Relaxed point defects in Cd3In3PAs2Se3 (P3m1)

Each is one defect in a periodic cell, named by the atoms that it adds and removes. Nearby atoms may have rearranged, and its site needn't be the most stable one. Unless it was free, the lattice is the bulk crystal's, which may come from another functional.

One interstitial As atom (As15Cd21In21P7Se21, charge +2, atomic moments summing to 0.5 μB), loosely relaxed in r2SCAN:
85
Lattice="8.5789 7.4295 0 10.7236 -3.7148 0 4.2894 0 -21.2147" pbc="T T T"
P 15.018 -3.697 -21.174
P 8.584 0.019 -21.183
P 12.877 0.016 -21.182
P 17.169 0.016 -21.177
P 10.735 3.733 -21.173
P 15.025 3.731 -21.163
P 19.309 3.728 -21.172
In 10.734 -1.212 -20.47
In 15.026 -1.208 -20.459
In 8.594 2.505 -20.458
In 12.882 2.5 -20.458
In 21.46 2.503 -20.452
In 15.024 6.221 -20.46
In 17.172 2.498 -20.446
Se 10.724 -1.217 -17.822
Se 15.02 -1.214 -17.812
Se 8.596 2.5 -17.812
Se 12.884 2.49 -17.814
Se 17.167 2.494 -17.803
Se 21.458 2.5 -17.805
Se 15.017 6.217 -17.814
Cd 12.869 -2.446 -16.843
Cd 6.448 1.269 -16.846
Cd 10.74 1.258 -16.84
Cd 15.024 1.258 -16.821
Cd 19.316 1.259 -16.827
Cd 12.88 4.966 -16.843
Cd 17.161 4.977 -16.841
As 12.862 -2.434 -14.214
As 6.464 1.278 -14.217
As 10.744 1.258 -14.218
As 15.022 1.258 -14.198
As 19.311 1.261 -14.203
As 12.879 4.954 -14.215
As 17.162 4.978 -14.217
In 4.306 0.034 -13.525
In 8.607 0.033 -13.413
In 12.884 0.044 -13.367
In 17.17 0.045 -13.379
In 10.731 3.74 -13.402
In 15.036 3.744 -13.392
In 19.309 3.751 -13.411
Se 4.294 0.023 -10.773
Se 12.872 0.038 -10.694
Se 17.174 0.012 -10.704
Se 8.644 0.056 -10.733
Se 10.725 3.69 -10.721
Se 15.029 3.691 -10.708
Se 19.254 3.783 -10.729
Cd 6.602 -1.278 -9.834
Cd 10.57 6.143 -9.839
Cd 10.753 -1.197 -9.693
Cd 15.016 -1.171 -9.732
Cd 8.571 2.505 -9.698
Cd 12.874 2.516 -9.7
Cd 17.179 2.472 -9.713
As 4.29 -0.596 -8.095
As 10.679 -1.212 -7.07
As 4.288 2.442 -7.079
As 8.621 2.425 -7.074
As 12.897 2.401 -7.077
As 17.201 2.424 -7.081
As 6.507 -1.24 -7.029
As 10.659 6.204 -7.043
In 15.05 1.207 -6.171
In 12.817 -2.395 -6.145
In 10.749 1.234 -6.133
In 6.469 1.293 -6.125
In 8.495 4.819 -6.093
In 12.886 4.771 -6.05
In 17.284 4.823 -6.104
Se 8.56 -2.459 -3.516
Se 12.858 -2.452 -3.529
Se 10.743 1.25 -3.52
Se 15.033 1.245 -3.544
Se 6.445 1.265 -3.515
Se 8.608 4.977 -3.506
Se 12.874 4.985 -3.482
Cd 8.594 0.034 -2.491
Cd 12.895 0.023 -2.485
Cd 4.285 0.063 -2.49
Cd 6.443 3.743 -2.48
Cd 10.735 3.707 -2.466
Cd 15.016 3.693 -2.476
Cd 19.302 3.755 -2.481

One interstitial As atom (As15Cd21In21P7Se21, charge -2, atomic moments summing to 0.6 μB), loosely relaxed in r2SCAN:
85
Lattice="8.5789 7.4295 0 10.7236 -3.7148 0 4.2894 0 -21.2147" pbc="T T T"
P 8.58 -0.014 -21.193
P 17.147 -0.005 -21.208
P 19.297 3.709 -21.16
P 23.583 3.71 -21.208
In 14.955 -1.205 -20.558
In 8.622 2.507 -20.558
In 15.008 6.137 -20.557
In 10.715 -1.234 -20.42
In 12.869 2.49 -20.45
In 17.161 2.468 -20.432
In 21.454 2.491 -20.43
Se 14.876 -1.185 -17.945
Se 8.705 2.547 -17.942
Se 15.011 6.043 -17.943
Se 10.725 -1.25 -17.771
Se 12.879 2.478 -17.804
Se 17.153 2.454 -17.787
Se 21.452 2.468 -17.78
Cd 6.442 1.24 -17.597
Cd 12.873 -2.5 -16.694
Cd 10.739 1.235 -16.742
Cd 15.011 1.218 -16.728
Cd 19.296 1.239 -16.717
Cd 17.158 4.94 -16.732
Cd 12.868 4.95 -16.716
As 6.366 1.222 -15.067
As 12.914 -2.53 -14.085
As 15.022 1.17 -14.12
As 19.251 1.208 -14.11
As 10.674 1.25 -14.136
As 12.903 4.98 -14.11
As 17.165 4.975 -14.125
In 8.367 0.127 -13.528
In 17.154 -0.265 -13.44
In 4.53 0.115 -13.403
In 12.827 -0.015 -13.306
In 15.043 3.682 -13.297
In 10.732 3.757 -13.3
In 19.306 3.711 -13.242
As 6.534 1.207 -12.053
Se 12.959 -0.003 -10.651
Se 10.647 3.651 -10.649
Se 19.28 3.71 -10.59
Se 14.949 3.832 -10.646
Se 4.036 -0.111 -10.461
Se 17.134 0.305 -10.481
Se 8.889 -0.167 -10.443
Cd 6.461 -1.042 -9.773
Cd 8.426 2.382 -9.78
Cd 15.135 -1.282 -9.721
Cd 12.849 2.484 -9.711
Cd 10.96 -1.314 -9.456
Cd 17.065 2.686 -9.501
Cd 10.575 6.071 -9.509
As 6.445 -1.225 -7.086
As 4.289 2.473 -7.053
As 8.564 2.476 -7.096
As 12.864 2.478 -7.066
As 10.793 -1.273 -6.864
As 17.141 2.538 -6.9
As 10.689 6.157 -6.901
In 15 1.238 -6.211
In 6.44 1.251 -6.233
In 10.714 1.265 -6.244
In 8.539 4.925 -6.164
In 12.904 4.964 -6.228
In 12.943 -2.495 -6.099
In 8.569 -2.403 -6.134
Se 10.712 1.227 -3.568
Se 6.406 1.258 -3.564
Se 8.556 -2.449 -3.472
Se 14.992 1.246 -3.533
Se 8.581 4.943 -3.507
Se 12.888 4.931 -3.547
Se 2.173 1.218 -3.445
Cd 8.543 0.054 -2.551
Cd 6.425 3.729 -2.555
Cd 10.74 3.685 -2.567
Cd 4.331 -0.042 -2.511
Cd 12.853 0.017 -2.531
Cd 15.007 3.705 -2.487
Cd 19.283 3.712 -2.533
P 8.518 0.026 -0.022
P 6.465 3.743 -0.025
P 10.733 3.657 -0.034

One interstitial Cd atom (As14Cd22In21P7Se21, charge +2), relaxed in r2SCAN:
85
Lattice="8.5789 7.4295 0 10.7236 -3.7148 0 4.2894 0 -21.2147" pbc="T T T"
P 19.308 3.709 -21.155
P 8.587 -0.003 -21.133
P 12.874 -0.012 -21.132
P 17.156 -0.006 -21.127
P 10.726 3.71 -21.132
P 15.023 3.709 -21.131
P 12.877 7.417 -21.127
In 10.733 -1.244 -20.404
In 15.021 -1.244 -20.39
In 8.585 2.484 -20.395
In 12.879 2.477 -20.418
In 17.176 2.485 -20.402
In 21.447 2.484 -20.404
In 15.028 6.195 -20.393
Se 10.719 -1.244 -17.775
Se 15.011 -1.247 -17.765
Se 8.577 2.467 -17.768
Se 12.867 2.466 -17.786
Se 17.156 2.471 -17.772
Se 21.439 2.467 -17.775
Se 15.006 6.182 -17.766
Cd 12.861 -2.486 -16.779
Cd 6.435 1.23 -16.771
Cd 10.725 1.232 -16.777
Cd 15.011 1.233 -16.777
Cd 19.297 1.227 -16.771
Cd 12.856 4.94 -16.781
Cd 17.155 4.949 -16.776
As 12.861 -2.473 -14.168
As 6.429 1.242 -14.158
As 10.715 1.242 -14.163
As 15.005 1.241 -14.165
As 19.295 1.238 -14.158
As 12.858 4.955 -14.167
As 17.151 4.96 -14.164
In 4.286 0.014 -13.35
In 12.864 0.014 -13.351
In 15.01 3.73 -13.356
In 19.3 3.73 -13.354
In 8.577 0.016 -13.342
In 17.152 0.016 -13.343
In 10.722 3.728 -13.342
Se 4.291 0.005 -10.686
Se 8.571 -0.015 -10.663
Se 12.857 0.003 -10.687
Se 17.136 0.015 -10.665
Se 10.741 3.724 -10.664
Se 15.01 3.717 -10.696
Se 19.301 3.711 -10.689
Cd 8.576 2.484 -9.845
Cd 6.414 -1.249 -9.716
Cd 10.731 -1.249 -9.724
Cd 14.99 -1.239 -9.721
Cd 12.89 2.47 -9.716
Cd 17.153 2.503 -9.718
Cd 10.726 6.213 -9.721
As 6.437 -1.295 -7.085
As 10.722 -1.291 -7.092
As 14.982 -1.215 -7.09
As 8.582 2.469 -7.081
As 12.915 2.488 -7.087
As 17.124 2.497 -7.086
As 10.775 6.208 -7.089
In 6.339 1.176 -6.325
In 10.837 1.181 -6.328
In 8.591 5.086 -6.328
In 8.588 -2.467 -6.207
In 12.878 -2.466 -6.23
In 15.03 1.242 -6.208
In 12.875 4.95 -6.209
Cd 8.581 2.486 -4.389
Se 8.575 -2.531 -3.556
Se 12.87 -2.473 -3.564
Se 14.983 1.26 -3.557
Se 12.912 4.966 -3.558
Se 6.395 1.214 -3.542
Se 10.76 1.199 -3.544
Se 8.598 5.01 -3.54
Cd 15.014 3.711 -2.46
Cd 4.154 -0.074 -2.417
Cd 8.56 -0.144 -2.418
Cd 12.999 -0.077 -2.411
Cd 6.337 3.806 -2.417
Cd 10.853 3.761 -2.419
Cd 19.316 3.874 -2.41

One interstitial In atom (As14Cd21In22P7Se21, charge +3), relaxed in r2SCAN:
85
Lattice="8.5789 7.4295 0 10.7236 -3.7148 0 4.2894 0 -21.2147" pbc="T T T"
P 4.292 0 -21.181
P 8.575 -0.002 -21.194
P 12.866 -0.004 -21.201
P 17.157 -0.006 -21.186
P 10.721 3.713 -21.203
P 15.015 3.712 -21.194
P 19.302 3.71 -21.2
In 10.725 -1.233 -20.515
In 15.012 -1.228 -20.503
In 8.587 2.484 -20.507
In 12.872 2.483 -20.521
In 17.164 2.484 -20.512
In 21.451 2.485 -20.512
In 15.017 6.195 -20.502
Se 12.87 2.469 -17.857
Se 10.715 -1.238 -17.847
Se 14.985 -1.222 -17.81
Se 8.609 2.485 -17.812
Se 17.159 2.468 -17.841
Se 21.455 2.474 -17.843
Se 15.008 6.161 -17.808
Cd 6.435 1.242 -17.102
Cd 12.838 -2.49 -16.903
Cd 10.757 1.222 -16.891
Cd 15.012 1.271 -16.888
Cd 19.309 1.264 -16.899
Cd 12.844 4.924 -16.891
Cd 17.179 4.936 -16.9
As 12.815 -2.435 -14.267
As 10.788 1.259 -14.257
As 14.963 1.273 -14.253
As 12.868 4.875 -14.256
As 17.151 4.884 -14.262
As 8.645 4.981 -14.262
As 6.437 1.236 -14.197
In 4.142 -0.084 -13.542
In 8.737 -0.082 -13.529
In 17.168 0.192 -13.524
In 12.889 0.006 -13.357
In 10.724 3.71 -13.362
In 15.02 3.73 -13.354
In 19.309 3.73 -13.39
In 6.427 1.24 -11.567
Se 4.3 0.006 -10.711
Se 8.549 -0.002 -10.707
Se 12.793 0.027 -10.708
Se 15.012 3.63 -10.706
Se 6.435 3.7 -10.702
Se 10.786 3.746 -10.711
Se 19.3 3.712 -10.72
Cd 12.865 2.468 -9.591
Cd 6.406 -1.455 -9.509
Cd 10.873 -1.351 -9.518
Cd 14.835 -1.126 -9.508
Cd 8.762 2.566 -9.512
Cd 17.174 2.667 -9.522
Cd 10.545 6.099 -9.526
As 6.433 -1.25 -6.956
As 10.69 -1.231 -6.964
As 17.159 2.446 -6.966
As 4.273 2.47 -6.956
As 8.578 2.48 -6.958
As 12.863 2.475 -7.008
As 10.737 6.205 -6.97
In 6.432 1.244 -6.152
In 8.573 -2.497 -6.119
In 12.843 -2.453 -6.12
In 14.993 1.247 -6.135
In 10.735 1.262 -6.129
In 12.873 4.944 -6.131
In 8.603 4.969 -6.119
Se 8.579 -2.485 -3.507
Se 2.138 1.235 -3.508
Se 6.433 1.23 -3.532
Se 10.725 1.237 -3.513
Se 15.006 1.235 -3.519
Se 8.575 4.952 -3.507
Se 12.863 4.952 -3.517
Cd 4.289 0.001 -2.518
Cd 8.58 -0.003 -2.522
Cd 12.867 -0.002 -2.508
Cd 6.425 3.705 -2.526
Cd 10.722 3.716 -2.513
Cd 15.008 3.711 -2.518
Cd 19.304 3.711 -2.499

Se in place of one In atom (As14Cd21In20P7Se22, charge +1), relaxed in r2SCAN:
84
Lattice="8.5789 7.4295 0 10.7236 -3.7148 0 4.2894 0 -21.2147" pbc="T T T"
P 17.161 -0.009 -21.199
P 15.009 3.708 -21.204
P 19.3 3.712 -21.202
P 12.871 7.423 -21.195
P 8.565 -0.015 -21.132
P 12.883 -0.018 -21.126
P 10.724 3.73 -21.14
In 8.585 2.482 -20.455
In 12.873 2.48 -20.458
In 17.16 2.481 -20.477
In 10.726 -1.237 -20.449
In 15.036 -1.243 -20.443
In 21.448 2.5 -20.449
In 15.004 6.184 -20.447
Se 10.718 -1.25 -17.796
Se 15.028 -1.248 -17.791
Se 8.576 2.474 -17.8
Se 12.872 2.474 -17.805
Se 17.157 2.468 -17.822
Se 21.449 2.488 -17.798
Se 15.003 6.179 -17.795
Cd 12.87 -2.467 -16.805
Cd 6.444 1.225 -16.8
Cd 10.727 1.235 -16.824
Cd 15.016 1.238 -16.817
Cd 19.306 1.24 -16.823
Cd 12.859 4.945 -16.808
Cd 17.152 4.939 -16.818
As 12.864 -2.473 -14.183
As 6.436 1.232 -14.177
As 10.729 1.235 -14.199
As 15.006 1.244 -14.193
As 19.307 1.241 -14.199
As 12.864 4.944 -14.187
As 17.151 4.941 -14.194
In 4.288 0.002 -13.381
In 8.595 0.001 -13.386
In 12.874 0.013 -13.358
In 17.16 0.019 -13.396
In 10.724 3.719 -13.366
In 15.013 3.725 -13.351
In 19.304 3.725 -13.364
Se 4.26 -0.025 -10.71
Se 8.62 -0.03 -10.714
Se 12.873 0.008 -10.685
Se 17.158 0.051 -10.724
Se 10.728 3.703 -10.694
Se 14.993 3.717 -10.679
Se 19.297 3.712 -10.693
Cd 6.44 -1.208 -9.79
Cd 15.045 -1.248 -9.828
Cd 8.551 2.461 -9.843
Cd 10.757 -1.258 -9.685
Cd 12.862 2.474 -9.674
Cd 17.148 2.516 -9.684
Cd 10.697 6.175 -9.703
As 4.362 2.421 -7.174
As 8.511 2.444 -7.184
As 6.468 -1.164 -7.138
As 10.821 -1.249 -7.058
As 17.098 2.533 -7.057
As 10.696 6.11 -7.075
As 12.839 2.479 -7.046
Se 6.459 1.291 -6.278
In 12.93 -2.564 -6.156
In 8.647 -2.399 -6.154
In 10.697 1.22 -6.154
In 15.009 1.232 -6.175
In 8.494 4.974 -6.171
In 12.892 4.988 -6.163
Se 8.588 -2.468 -3.533
Se 2.17 1.213 -3.537
Se 10.704 1.227 -3.534
Se 15.016 1.216 -3.547
Se 8.555 4.935 -3.547
Se 12.874 4.96 -3.538
Se 6.443 1.226 -3.326
Cd 12.867 -0.011 -2.525
Cd 10.72 3.717 -2.53
Cd 15.016 3.702 -2.528
Cd 19.309 3.701 -2.52
Cd 4.311 -0.007 -2.44
Cd 8.576 -0.008 -2.432
Cd 6.428 3.7 -2.45

P in place of one Cd atom (As14Cd20In21P8Se21, charge +3), loosely relaxed in r2SCAN:
84
Lattice="8.5789 7.4295 0 10.7236 -3.7148 0 4.2894 0 -21.2147" pbc="T T T"
P 14.986 -3.706 -21.187
P 12.88 0.015 -21.179
P 17.12 0.003 -21.178
P 10.742 3.723 -21.195
P 15.015 3.68 -21.186
P 19.3 3.678 -21.188
In 10.799 -1.288 -20.509
In 8.575 2.57 -20.513
In 14.927 6.142 -20.509
In 15.004 -1.236 -20.399
In 12.864 2.484 -20.406
In 17.158 2.479 -20.401
In 21.449 2.477 -20.395
Se 10.655 -1.212 -17.892
Se 8.572 2.4 -17.895
Se 15.061 6.208 -17.892
Se 14.985 -1.25 -17.787
Se 17.163 2.449 -17.788
Se 12.875 2.489 -17.793
Se 21.442 2.472 -17.785
Cd 12.797 -2.456 -16.809
Cd 6.419 1.229 -16.793
Cd 10.731 1.24 -16.793
Cd 15.007 1.228 -16.764
Cd 19.311 1.164 -16.818
Cd 17.152 4.931 -16.788
Cd 12.906 4.984 -16.807
As 12.852 -2.467 -14.192
As 6.439 1.223 -14.183
As 10.721 1.228 -14.182
As 15.012 1.23 -14.157
As 8.579 4.932 -14.202
As 17.151 4.947 -14.18
As 12.867 4.95 -14.191
In 4.282 0.01 -13.374
In 17.167 -0.003 -13.356
In 10.726 3.715 -13.354
In 19.304 3.711 -13.374
In 8.588 0.001 -13.34
In 12.868 0.012 -13.331
In 15.009 3.722 -13.348
Se 4.294 0.002 -10.697
Se 8.621 -0.019 -10.663
Se 12.873 0.028 -10.656
Se 6.452 3.703 -10.688
Se 10.705 3.699 -10.674
Se 15.007 3.721 -10.682
Se 19.314 3.716 -10.702
Cd 17.166 2.477 -9.762
Cd 10.769 -1.26 -9.676
Cd 6.449 -1.225 -9.744
Cd 15.022 -1.233 -9.745
Cd 8.566 2.45 -9.682
Cd 12.865 2.515 -9.681
Cd 10.731 6.185 -9.745
As 6.485 -1.248 -7.08
As 15.023 -1.192 -7.083
As 17.162 2.482 -7.118
As 10.699 6.172 -7.079
As 10.777 -1.243 -7.006
As 8.56 2.446 -7.011
As 12.855 2.521 -7.012
In 12.947 -2.498 -6.307
In 6.386 1.221 -6.295
In 15.024 1.3 -6.259
In 8.549 4.95 -6.258
In 12.889 5.041 -6.308
In 8.631 -2.488 -6.25
In 10.735 1.253 -6.219
Se 8.673 -2.486 -3.579
Se 10.709 1.242 -3.552
Se 14.953 1.317 -3.584
Se 8.526 4.877 -3.587
Se 2.45 1.064 -3.358
Se 6.135 1.069 -3.362
Se 12.882 5.291 -3.363
Cd 8.651 -0.077 -2.464
P 4.288 -0.002 -2.506
Cd 12.878 0.109 -2.464
Cd 19.271 3.569 -2.474
Cd 10.628 3.697 -2.474
Cd 6.319 3.812 -2.485
Cd 15.147 3.755 -2.475
P 4.288 -0.006 -0.293

P in place of one Cd atom (As14Cd20In21P8Se21, charge +2, atomic moments summing to 0.6 μB), loosely relaxed in r2SCAN:
84
Lattice="8.5789 7.4295 0 10.7236 -3.7148 0 4.2894 0 -21.2147" pbc="T T T"
P 14.986 -3.707 -21.196
P 12.881 0.013 -21.188
P 17.121 0.004 -21.195
P 10.742 3.725 -21.202
P 15.012 3.682 -21.196
P 19.3 3.681 -21.196
In 10.779 -1.273 -20.535
In 8.575 2.552 -20.538
In 14.948 6.156 -20.533
In 15.006 -1.236 -20.415
In 12.864 2.484 -20.419
In 17.158 2.48 -20.42
In 21.449 2.478 -20.408
Se 10.665 -1.217 -17.897
Se 8.574 2.412 -17.9
Se 15.056 6.205 -17.897
Se 14.994 -1.252 -17.79
Se 12.871 2.481 -17.795
Se 17.161 2.453 -17.794
Se 21.443 2.472 -17.786
Cd 12.806 -2.456 -16.815
Cd 6.432 1.225 -16.8
Cd 10.722 1.233 -16.799
Cd 15.009 1.227 -16.774
Cd 19.306 1.172 -16.82
Cd 17.154 4.939 -16.796
Cd 12.907 4.977 -16.815
As 12.855 -2.467 -14.194
As 6.441 1.228 -14.185
As 10.721 1.23 -14.183
As 15.014 1.232 -14.161
As 8.58 4.934 -14.199
As 17.156 4.949 -14.183
As 12.872 4.952 -14.195
In 4.287 0.012 -13.368
In 19.308 3.712 -13.36
In 8.588 0.003 -13.331
In 12.87 0.013 -13.327
In 17.167 0 -13.345
In 10.73 3.719 -13.349
In 15.015 3.725 -13.343
Se 4.293 0.003 -10.697
Se 8.608 -0.019 -10.661
Se 12.873 0.023 -10.657
Se 6.44 3.705 -10.682
Se 10.711 3.708 -10.675
Se 15.011 3.723 -10.68
Se 19.314 3.711 -10.691
Cd 10.761 -1.257 -9.663
Cd 6.438 -1.226 -9.705
Cd 15.016 -1.242 -9.704
Cd 8.567 2.458 -9.68
Cd 12.867 2.51 -9.667
Cd 17.163 2.477 -9.724
Cd 10.737 6.19 -9.706
As 6.459 -1.239 -7.055
As 15.022 -1.22 -7.054
As 17.16 2.479 -7.089
As 10.719 6.183 -7.054
As 10.764 -1.247 -7.008
As 8.563 2.458 -7.027
As 12.863 2.511 -7.012
In 8.608 -2.477 -6.239
In 12.924 -2.487 -6.226
In 6.412 1.233 -6.226
In 10.73 1.253 -6.224
In 15.024 1.274 -6.24
In 8.567 4.959 -6.249
In 12.885 5.014 -6.223
Se 8.62 -2.482 -3.571
Se 10.707 1.244 -3.56
Se 14.976 1.266 -3.571
Se 8.553 4.914 -3.58
Se 2.292 1.141 -3.407
Se 6.315 1.158 -3.426
Se 12.873 5.123 -3.408
P 4.291 0.007 -2.557
Cd 8.632 -0.05 -2.489
Cd 12.859 0.064 -2.499
Cd 19.26 3.628 -2.5
Cd 10.66 3.699 -2.498
Cd 15.092 3.717 -2.499
Cd 6.381 3.777 -2.508
P 4.282 -0.005 -0.279

P in place of one In atom (As14Cd21In20P8Se21, charge +2), relaxed in r2SCAN:
84
Lattice="8.5789 7.4295 0 10.7236 -3.7148 0 4.2894 0 -21.2147" pbc="T T T"
P 4.291 0.002 -21.206
P 8.595 -0.012 -21.184
P 12.868 0.017 -21.183
P 17.161 -0.002 -21.204
P 10.712 3.711 -21.191
P 15.008 3.716 -21.204
P 19.303 3.714 -21.212
In 10.748 -1.239 -20.466
In 15.017 -1.223 -20.507
In 8.571 2.473 -20.472
In 12.869 2.506 -20.464
In 17.162 2.489 -20.505
In 21.45 2.487 -20.508
In 15.021 6.2 -20.506
Se 10.798 -1.259 -17.767
Se 15.016 -1.195 -17.817
Se 8.529 2.422 -17.772
Se 12.839 2.542 -17.766
Se 17.152 2.476 -17.827
Se 21.419 2.453 -17.817
Se 15.054 6.167 -17.814
Cd 19.271 1.205 -16.861
Cd 12.959 -2.525 -16.843
Cd 6.351 1.188 -16.848
Cd 10.72 1.234 -16.833
Cd 14.994 1.288 -16.846
Cd 17.214 4.941 -16.842
Cd 12.874 5.046 -16.834
As 10.696 1.239 -14.193
As 14.935 1.326 -14.21
As 8.531 4.852 -14.223
As 17.284 4.947 -14.205
As 13.08 -2.606 -14.131
As 6.208 1.127 -14.127
As 12.9 5.189 -14.124
P 4.298 0.021 -13.334
In 8.559 -0.021 -13.282
In 12.872 0.016 -13.289
In 17.037 0.045 -13.295
In 19.371 3.601 -13.286
In 10.734 3.753 -13.297
In 15.104 3.818 -13.291
Se 4.293 0.001 -11.013
Se 8.568 0.02 -10.665
Se 12.838 -0.016 -10.67
Se 6.44 3.707 -10.678
Se 10.744 3.704 -10.676
Se 15.013 3.703 -10.674
Se 19.304 3.712 -10.67
Cd 6.455 -1.26 -9.683
Cd 15.006 -1.206 -9.691
Cd 10.706 6.17 -9.686
Cd 10.7 -1.242 -9.622
Cd 8.592 2.491 -9.624
Cd 12.873 2.461 -9.624
Cd 17.16 2.467 -9.633
As 6.407 -1.22 -7.077
As 4.286 2.444 -7.083
As 10.753 6.202 -7.079
As 10.713 -1.236 -7.023
As 8.587 2.484 -7.027
As 12.873 2.466 -7.026
As 17.159 2.478 -7.036
In 8.56 -2.457 -6.211
In 12.866 -2.467 -6.195
In 15.026 1.225 -6.214
In 6.443 1.256 -6.198
In 10.729 1.25 -6.174
In 8.6 4.98 -6.214
In 12.877 4.955 -6.192
Se 8.563 -2.465 -3.562
Se 2.153 1.226 -3.552
Se 6.43 1.236 -3.555
Se 15.019 1.223 -3.566
Se 8.579 4.961 -3.564
Se 12.862 4.951 -3.552
Se 10.725 1.231 -3.532
Cd 15.011 3.707 -2.553
Cd 4.3 -0.007 -2.524
Cd 8.571 0.006 -2.523
Cd 12.881 -0.009 -2.542
Cd 6.439 3.711 -2.535
Cd 10.712 3.716 -2.541
Cd 19.292 3.722 -2.55

P in place of one In atom (As14Cd21In20P8Se21, charge +1, atomic moments summing to 0.6 μB), loosely relaxed in r2SCAN:
84
Lattice="8.5789 7.4295 0 10.7236 -3.7148 0 4.2894 0 -21.2147" pbc="T T T"
P 4.292 0 -21.199
P 8.587 -0.007 -21.201
P 12.867 0.01 -21.198
P 17.162 0.001 -21.209
P 10.715 3.712 -21.196
P 15.008 3.711 -21.207
P 19.301 3.717 -21.204
In 10.737 -1.232 -20.477
In 15.018 -1.22 -20.508
In 8.576 2.477 -20.48
In 12.869 2.495 -20.472
In 17.16 2.488 -20.495
In 21.449 2.485 -20.502
In 15.024 6.197 -20.504
Se 10.76 -1.241 -17.795
Se 15.011 -1.193 -17.834
Se 8.556 2.442 -17.8
Se 12.844 2.51 -17.791
Se 17.149 2.475 -17.824
Se 21.417 2.454 -17.828
Se 15.051 6.167 -17.829
Cd 12.922 -2.503 -16.881
Cd 6.377 1.208 -16.889
Cd 12.873 5.013 -16.861
Cd 10.72 1.237 -16.8
Cd 19.273 1.212 -16.837
Cd 14.997 1.279 -16.812
Cd 17.2 4.939 -16.816
As 13.063 -2.607 -14.212
As 6.23 1.132 -14.216
As 10.694 1.239 -14.171
As 14.939 1.308 -14.187
As 8.532 4.859 -14.209
As 17.267 4.942 -14.191
As 12.897 5.173 -14.195
P 4.304 0.027 -13.375
In 8.528 -0.009 -13.305
In 12.867 -0.031 -13.315
In 17.047 0 -13.312
In 19.389 3.623 -13.306
In 10.756 3.77 -13.315
In 15.067 3.819 -13.305
Se 4.296 -0.002 -10.699
Se 8.559 0.002 -10.674
Se 12.863 -0.023 -10.679
Se 17.142 -0.016 -10.682
Se 10.737 3.725 -10.68
Se 15.017 3.728 -10.674
Se 19.328 3.699 -10.677
Cd 10.711 -1.245 -9.66
Cd 8.586 2.486 -9.664
Cd 12.874 2.465 -9.667
Cd 17.166 2.471 -9.672
Cd 15.006 -1.261 -9.638
Cd 6.418 -1.23 -9.628
Cd 10.756 6.196 -9.63
As 12.869 2.478 -7.05
As 17.16 2.48 -7.054
As 6.434 -1.236 -7.021
As 10.723 -1.238 -7.045
As 4.289 2.477 -7.03
As 8.58 2.48 -7.049
As 10.727 6.192 -7.023
In 8.588 -2.465 -6.194
In 12.872 -2.463 -6.191
In 6.442 1.254 -6.195
In 10.729 1.251 -6.203
In 15.02 1.257 -6.204
In 8.579 4.964 -6.198
In 12.874 4.961 -6.188
Se 10.726 1.232 -3.55
Se 15.018 1.243 -3.55
Se 8.581 -2.474 -3.541
Se 2.147 1.235 -3.539
Se 6.436 1.239 -3.544
Se 12.863 4.947 -3.538
Se 8.572 4.952 -3.544
Cd 4.296 -0.003 -2.537
Cd 8.58 0.006 -2.534
Cd 12.878 0.002 -2.543
Cd 6.43 3.712 -2.53
Cd 10.715 3.708 -2.541
Cd 15.015 3.718 -2.537
Cd 19.304 3.714 -2.534

Cd in place of one Se atom (As14Cd22In21P7Se20, charge -2), relaxed in r2SCAN:
84
Lattice="8.5789 7.4295 0 10.7236 -3.7148 0 4.2894 0 -21.2147" pbc="T T T"
P 4.302 -0.002 -21.202
P 15.011 3.707 -21.192
P 19.309 3.733 -21.149
In 10.71 -1.199 -20.482
In 15.015 -1.221 -20.493
In 8.59 2.515 -20.499
In 12.866 2.467 -20.481
In 17.164 2.495 -20.453
In 21.463 2.489 -20.46
In 15.026 6.197 -20.465
Se 15.019 -1.241 -17.853
Se 8.63 2.537 -17.863
Se 10.673 -1.205 -17.84
Se 12.867 2.413 -17.841
Se 17.16 2.482 -17.799
Se 10.755 6.191 -17.818
Se 15.033 6.17 -17.817
Cd 12.829 -2.442 -16.869
Cd 6.496 1.266 -16.914
Cd 10.703 1.247 -16.754
Cd 15.02 1.219 -16.778
Cd 19.325 1.274 -16.767
Cd 12.887 4.882 -16.824
Cd 17.172 4.95 -16.722
As 12.918 -2.471 -14.285
As 6.491 1.267 -14.329
As 15.024 1.223 -14.174
As 19.325 1.266 -14.159
As 12.903 4.94 -14.232
As 10.69 1.234 -14.148
As 17.213 4.938 -14.105
In 4.378 0.03 -13.374
In 12.862 -0.008 -13.364
In 8.529 0.014 -13.277
In 17.187 -0.009 -13.34
In 10.762 3.738 -13.339
In 15.032 3.714 -13.326
In 19.418 3.749 -13.272
Se 12.626 0.093 -10.714
Se 17.132 0.052 -10.683
Cd 4.314 0.354 -10.746
Se 15.175 3.492 -10.681
Se 10.608 3.625 -10.686
Se 8.188 -0.193 -10.637
Se 19.736 3.682 -10.626
Cd 10.513 -1.281 -9.77
Cd 8.45 2.314 -9.752
Cd 12.856 2.519 -9.711
Cd 17.521 2.501 -9.734
Cd 14.831 -1.01 -9.637
Cd 14.343 5.759 -9.559
Cd 11.355 5.894 -9.458
As 10.697 -1.228 -7.115
As 8.553 2.466 -7.103
As 12.863 2.528 -7.054
As 17.167 2.489 -7.092
As 6.431 -1.269 -7.003
As 14.993 -1.148 -7.011
As 10.706 6.18 -6.926
In 12.861 -2.43 -6.26
In 6.403 1.249 -6.262
In 10.718 1.259 -6.272
In 8.598 -2.471 -6.199
In 15.012 1.308 -6.167
In 8.546 4.939 -6.209
In 12.872 4.988 -6.088
Se 12.847 -2.447 -3.572
Se 6.417 1.243 -3.578
Se 10.708 1.237 -3.59
Se 8.599 -2.494 -3.531
Se 15.016 1.285 -3.491
Se 8.574 4.936 -3.539
Se 12.871 4.945 -3.444
Cd 4.266 0.038 -2.552
Cd 8.561 0.003 -2.575
Cd 12.858 0.025 -2.55
Cd 6.43 3.712 -2.543
Cd 10.705 3.686 -2.519
Cd 15.042 3.736 -2.466
Cd 19.328 3.702 -2.531
P 4.276 0.026 -0.007
P 8.573 -0.006 -0.031
P 12.864 0.018 -0.004
P 6.446 3.725 -0.005
